Relaxed structures from a DFT study of these cases:
- Br in place of one Al atom 2.3 Å below the Al-terminated θ-CuAl2(001) surface
- Br in place of one Al atom 4.7 Å below the Al-terminated θ-CuAl2(001) surface

They can include metastable forms, forms that only their symmetry keeps from distorting, and reference structures, such as a clean host or a free molecule. Many lattices were held, and may come from another functional. Learned potentials proposed many of the starting structures, and made any amorphous part.

A slab (47 Al, 1 Br and 20 Cu atoms), relaxed in rev-vdW-DF2 with the first 24 atoms held:
68
Lattice="8.5418 0 0 0 8.5418 0 0 0 25.7" pbc="T T F"
Al 2.135 0.783 5.5
Al 5.054 2.135 5.5
Al 7.758 2.135 5.5
Al 2.135 3.488 5.5
Al 6.406 5.054 5.5
Al 0.783 6.406 5.5
Al 3.488 6.406 5.5
Al 6.406 7.758 5.5
Cu 0 0 6.717
Cu 4.271 0 6.717
Cu 0 4.271 6.717
Cu 4.271 4.271 6.717
Al 6.406 0.783 7.934
Al 0.783 2.135 7.934
Al 3.488 2.135 7.934
Al 6.406 3.488 7.934
Al 2.135 5.054 7.934
Al 5.054 6.406 7.934
Al 7.758 6.406 7.934
Al 2.135 7.758 7.934
Cu 0 0 9.15
Cu 4.271 0 9.15
Cu 0 4.271 9.15
Cu 4.271 4.271 9.15
Al 2.141 0.776 10.35
Al 6.403 7.753 10.339
Al 5.038 2.135 10.367
Al 7.758 2.137 10.359
Al 2.137 3.49 10.356
Al 6.405 5.044 10.352
Al 0.773 6.4 10.358
Al 3.499 6.402 10.355
Cu -0.001 8.537 11.55
Cu 0.001 4.268 11.563
Cu 4.275 4.268 11.571
Cu 4.278 8.535 11.564
Al 0.797 2.14 12.74
Al 2.154 7.743 12.726
Al 6.405 0.762 12.774
Al 3.518 2.131 12.765
Al 6.408 3.502 12.791
Al 2.152 5.038 12.761
Al 5.039 6.393 12.791
Al 7.722 6.394 12.773
Cu 0.005 8.523 13.941
Cu 4.279 4.263 14.019
Cu 8.538 4.276 13.988
Cu 4.28 8.519 13.994
Al 0.953 6.396 15.022
Al 2.158 0.797 15.104
Al 5.094 2.112 15.133
Al 7.793 2.12 15.118
Al 2.137 3.482 15.154
Al 6.431 7.728 15.214
Al 6.419 5.067 15.257
Al 3.73 6.384 15.356
Cu 0.074 8.506 16.366
Cu 4.336 0.054 16.463
Cu 4.319 4.162 16.511
Cu 0.013 4.27 16.482
Al 6.459 3.22 17.409
Al 2.194 5.086 17.437
Al 2.218 7.749 17.417
Al 0.724 2.088 17.491
Al 3.378 2.094 17.477
Al 8.135 6.419 17.494
Al 6.512 0.587 17.583
Br 6.759 7.08 19.393

A slab (47 Al, 1 Br and 20 Cu atoms), relaxed in rev-vdW-DF2 with the first 24 atoms held:
68
Lattice="8.5418 0 0 0 8.5418 0 0 0 25.7" pbc="T T F"
Al 2.135 0.783 5.5
Al 5.054 2.135 5.5
Al 7.758 2.135 5.5
Al 2.135 3.488 5.5
Al 6.406 5.054 5.5
Al 0.783 6.406 5.5
Al 3.488 6.406 5.5
Al 6.406 7.758 5.5
Cu 0 0 6.717
Cu 4.271 0 6.717
Cu 0 4.271 6.717
Cu 4.271 4.271 6.717
Al 6.406 0.783 7.934
Al 0.783 2.135 7.934
Al 3.488 2.135 7.934
Al 6.406 3.488 7.934
Al 2.135 5.054 7.934
Al 5.054 6.406 7.934
Al 7.758 6.406 7.934
Al 2.135 7.758 7.934
Cu 0 0 9.15
Cu 4.271 0 9.15
Cu 0 4.271 9.15
Cu 4.271 4.271 9.15
Al 6.403 5.057 10.34
Al 6.405 7.764 10.349
Al 2.138 0.779 10.356
Al 5.036 2.135 10.366
Al 7.757 2.133 10.359
Al 2.141 3.494 10.35
Al 0.771 6.412 10.359
Al 3.496 6.41 10.355
Cu 0.001 0.001 11.563
Cu 4.276 -0.001 11.57
Cu 4.28 4.276 11.563
Cu 8.541 4.272 11.55
Al 0.8 2.128 12.741
Al 2.154 5.066 12.726
Al 6.41 0.763 12.786
Al 3.518 2.137 12.764
Al 6.407 3.502 12.772
Al 5.039 6.415 12.791
Al 7.723 6.415 12.776
Al 2.153 7.772 12.76
Cu 0.005 4.286 13.942
Cu 4.28 0.004 14.017
Cu 4.279 4.288 13.993
Cu 8.54 8.531 13.989
Al 0.96 6.411 15.02
Al 7.792 2.146 15.115
Al 5.094 2.152 15.131
Al 2.155 3.469 15.105
Al 2.137 0.782 15.157
Al 6.425 5.076 15.212
Al 6.419 7.741 15.251
Al 3.729 6.423 15.358
Cu 0.067 4.301 16.367
Cu 0.011 0.001 16.483
Cu 4.315 0.102 16.509
Cu 4.327 4.208 16.46
Al 6.455 1.046 17.411
Al 2.207 5.057 17.421
Al 2.187 7.714 17.439
Al 0.716 2.179 17.491
Al 3.37 2.168 17.476
Al 8.073 6.395 17.46
Al 6.5 3.68 17.585
Br 6.719 5.731 19.379

A slab (47 Al, 1 Br and 20 Cu atoms), relaxed in rev-vdW-DF2 with the first 24 atoms held:
68
Lattice="8.5418 0 0 0 8.5418 0 0 0 25.7" pbc="T T F"
Al 2.135 0.783 5.5
Al 5.054 2.135 5.5
Al 7.758 2.135 5.5
Al 2.135 3.488 5.5
Al 6.406 5.054 5.5
Al 0.783 6.406 5.5
Al 3.488 6.406 5.5
Al 6.406 7.758 5.5
Cu 0 0 6.717
Cu 4.271 0 6.717
Cu 0 4.271 6.717
Cu 4.271 4.271 6.717
Al 6.406 0.783 7.934
Al 0.783 2.135 7.934
Al 3.488 2.135 7.934
Al 6.406 3.488 7.934
Al 2.135 5.054 7.934
Al 5.054 6.406 7.934
Al 7.758 6.406 7.934
Al 2.135 7.758 7.934
Cu 0 0 9.15
Cu 4.271 0 9.15
Cu 0 4.271 9.15
Cu 4.271 4.271 9.15
Al 2.125 0.796 10.275
Al 2.125 3.474 10.275
Al 5.064 2.136 10.387
Al 7.778 2.135 10.384
Al 6.392 5.038 10.351
Al 0.772 6.407 10.408
Al 3.448 6.407 10.363
Al 6.392 7.778 10.353
Cu 4.273 0.006 11.579
Cu 4.274 4.268 11.577
Cu 8.508 4.28 11.599
Cu 8.508 8.533 11.602
Al 7.534 6.407 12.627
Al 2.143 4.622 12.743
Al 2.144 8.197 12.746
Al 6.37 0.771 12.804
Al 0.792 2.137 12.775
Al 3.538 2.138 12.819
Al 6.369 3.5 12.802
Al 4.896 6.41 12.81
Cu 4.26 0.011 14.085
Cu 8.467 0.154 14.08
Cu 8.467 4.124 14.071
Cu 4.26 4.27 14.079
Br 1.292 6.411 14.509
Al 4.969 2.142 15.291
Al 6.424 5.024 15.266
Al 6.422 7.805 15.279
Al 2.149 0.815 15.365
Al 7.689 2.141 15.366
Al 2.151 3.462 15.358
Al 3.833 6.414 15.355
Cu 8.497 4.159 16.639
Cu 8.493 0.125 16.655
Cu 4.211 4.345 16.651
Cu 4.21 8.479 16.666
Al 7.973 6.409 17.369
Al 6.308 0.842 17.611
Al 6.312 3.478 17.616
Al 0.867 2.145 17.673
Al 3.532 2.145 17.65
Al 2.035 4.992 17.715
Al 5.309 6.41 17.671
Al 2.032 7.815 17.716

A slab (47 Al, 1 Br and 20 Cu atoms), relaxed in rev-vdW-DF2 with the first 24 atoms held:
68
Lattice="8.5418 0 0 0 8.5418 0 0 0 25.7" pbc="T T F"
Al 2.135 0.783 5.5
Al 5.054 2.135 5.5
Al 7.758 2.135 5.5
Al 2.135 3.488 5.5
Al 6.406 5.054 5.5
Al 0.783 6.406 5.5
Al 3.488 6.406 5.5
Al 6.406 7.758 5.5
Cu 0 0 6.717
Cu 4.271 0 6.717
Cu 0 4.271 6.717
Cu 4.271 4.271 6.717
Al 6.406 0.783 7.934
Al 0.783 2.135 7.934
Al 3.488 2.135 7.934
Al 6.406 3.488 7.934
Al 2.135 5.054 7.934
Al 5.054 6.406 7.934
Al 7.758 6.406 7.934
Al 2.135 7.758 7.934
Cu 0 0 9.15
Cu 4.271 0 9.15
Cu 0 4.271 9.15
Cu 4.271 4.271 9.15
Al 0.96 6.407 10.232
Al 7.723 2.135 10.348
Al 6.383 4.726 10.336
Al 6.383 8.085 10.335
Al 2.157 0.775 10.389
Al 4.978 2.136 10.421
Al 2.157 3.496 10.388
Al 3.613 6.407 10.394
Cu 0.049 0.149 11.614
Cu 0.049 4.121 11.614
Cu 4.256 4.274 11.643
Cu 4.256 8.539 11.643
Br 7.303 6.407 12.197
Al 3.502 2.135 12.848
Al 6.359 0.814 12.925
Al 0.776 2.134 12.928
Al 6.36 3.456 12.923
Al 2.074 5.027 12.868
Al 4.695 6.406 12.946
Al 2.074 7.786 12.866
Cu 8.514 0.048 14.119
Cu 8.514 4.222 14.117
Cu 4.227 4.273 14.124
Cu 4.227 8.539 14.125
Al 0.689 6.406 15.231
Al 2.106 0.772 15.322
Al 4.993 2.135 15.311
Al 7.708 2.135 15.332
Al 2.107 3.492 15.321
Al 6.376 5.051 15.319
Al 6.374 7.76 15.323
Al 3.423 6.405 15.39
Cu 8.496 0.011 16.625
Cu 4.228 4.287 16.64
Cu 8.498 4.256 16.621
Cu 4.229 8.522 16.642
Al 6.35 0.812 17.608
Al 0.832 2.133 17.561
Al 3.46 2.134 17.621
Al 6.352 3.466 17.61
Al 2.063 5.091 17.595
Al 5.122 6.403 17.601
Al 7.752 6.403 17.616
Al 2.061 7.714 17.596

A slab (47 Al, 1 Br and 20 Cu atoms), relaxed in rev-vdW-DF2 with the first 24 atoms held:
68
Lattice="8.5418 0 0 0 8.5418 0 0 0 25.7" pbc="T T F"
Al 2.135 0.783 5.5
Al 5.054 2.135 5.5
Al 7.758 2.135 5.5
Al 2.135 3.488 5.5
Al 6.406 5.054 5.5
Al 0.783 6.406 5.5
Al 3.488 6.406 5.5
Al 6.406 7.758 5.5
Cu 0 0 6.717
Cu 4.271 0 6.717
Cu 0 4.271 6.717
Cu 4.271 4.271 6.717
Al 6.406 0.783 7.934
Al 0.783 2.135 7.934
Al 3.488 2.135 7.934
Al 6.406 3.488 7.934
Al 2.135 5.054 7.934
Al 5.054 6.406 7.934
Al 7.758 6.406 7.934
Al 2.135 7.758 7.934
Cu 0 0 9.15
Cu 4.271 0 9.15
Cu 0 4.271 9.15
Cu 4.271 4.271 9.15
Al 6.4 5.014 10.303
Al 0.862 6.406 10.285
Al 6.4 7.796 10.302
Al 2.167 0.774 10.379
Al 5.039 2.135 10.394
Al 7.765 2.135 10.356
Al 2.167 3.493 10.379
Al 3.558 6.406 10.365
Cu 0.045 0.064 11.578
Cu 0.046 4.206 11.579
Cu 4.31 4.274 11.608
Cu 4.311 8.537 11.607
Al 6.429 0.811 12.826
Al 0.857 2.133 12.783
Al 3.579 2.133 12.845
Al 6.429 3.457 12.824
Al 2.183 5.029 12.826
Al 4.86 6.405 12.827
Al 2.184 7.787 12.827
Br 7.525 6.406 12.912
Cu 0.112 0.087 14.074
Cu 0.113 4.177 14.073
Cu 4.361 4.278 14.091
Cu 4.362 8.53 14.092
Al 2.25 0.764 15.293
Al 5.117 2.13 15.305
Al 7.816 2.13 15.264
Al 2.25 3.479 15.283
Al 0.999 6.406 15.283
Al 6.449 4.992 15.358
Al 3.686 6.403 15.353
Al 6.447 7.811 15.366
Cu 0.112 4.296 16.538
Cu 0.106 8.508 16.544
Cu 4.375 0.023 16.668
Cu 4.374 4.235 16.66
Al 0.844 2.132 17.518
Al 7.803 6.399 17.492
Al 6.545 0.827 17.601
Al 3.467 2.129 17.59
Al 6.55 3.445 17.596
Al 2.25 5.085 17.571
Al 2.248 7.723 17.59
Al 5.166 6.398 17.651
